Relaxed point defects in Er2RhSi3 (Fddd)

Each is one defect in a periodic cell, named by the atoms that it adds and removes. Nearby atoms may have rearranged, and its site needn't be the most stable one. Unless it was free, the lattice is the bulk crystal's, which may come from another functional.

One Er vacancy (Er23Rh12Si36), relaxed in r2SCAN+rVV10:
71
Lattice="0 -6.9874 7.8935 -12.0992 6.9874 0 -24.1984 13.9749 -15.787" pbc="T T T"
Si -23.19 13.393 -13.791
Si -25.205 14.557 -13.794
Er -21.167 12.218 -11.852
Er -25.211 12.21 -11.84
Er -31.263 15.726 -11.831
Er -27.243 15.726 -11.836
Rh -25.2 9.901 -9.866
Si -21.179 9.892 -9.85
Si -27.217 11.058 -9.873
Si -31.262 13.398 -9.873
Si -27.234 13.385 -9.88
Rh -25.242 14.537 -9.909
Rh -33.279 14.555 -9.866
Si -29.245 14.567 -9.867
Si -23.191 11.079 -9.835
Er -27.214 8.732 -7.892
Er -23.19 8.734 -7.861
Er -19.167 8.737 -7.892
Er -29.24 12.228 -7.892
Er -21.18 12.22 -7.882
Er -25.192 12.263 -7.91
Rh -19.158 6.408 -5.922
Si -15.12 6.394 -5.934
Rh -11.092 6.404 -5.92
Si -21.176 7.566 -5.918
Si -17.144 7.565 -5.93
Si -29.236 9.904 -5.93
Si -25.204 9.902 -5.918
Si -21.175 9.899 -5.901
Si -17.142 9.898 -5.925
Si -31.26 11.075 -5.934
Rh -27.222 11.06 -5.922
Si -23.19 11.063 -5.898
Er -13.114 5.251 -3.958
Er -17.141 5.241 -3.944
Er -19.137 8.73 -3.943
Er -15.117 8.73 -3.938
Rh -17.136 2.915 -1.969
Si -13.09 2.894 -2.012
Rh -9.039 2.931 -2.016
Si -5.036 2.901 -1.974
Si -19.15 4.078 -1.982
Si -11.087 4.052 -2.025
Si -23.194 6.429 -2.025
Si -15.131 6.403 -1.982
Si -21.191 7.588 -2.012
Rh -17.145 7.566 -1.969
Si -15.111 4.069 -1.949
Si -19.17 6.412 -1.949
Si -11.09 6.389 -1.941
Er -15.091 1.731 -0.029
Er -11.091 1.747 -0.041
Er -7.091 1.763 -0.029
Er -17.141 5.241 0.006
Er -13.101 5.249 0.011
Er -9.089 5.206 -0.017
Si -7.062 -0.588 1.973
Rh -3.026 -0.582 1.98
Si -13.095 0.583 1.988
Si -9.085 0.581 1.955
Si -5.04 0.583 1.968
Si -13.096 2.912 1.955
Si -9.087 2.91 1.988
Rh -19.155 4.076 1.98
Si -15.12 4.082 1.973
Rh -11.09 4.077 1.973
Er -9.07 -1.729 3.947
Er -5.041 -1.747 3.93
Er -11.091 1.747 3.971
Si -7.047 -2.904 5.907
Si -13.102 0.589 5.937
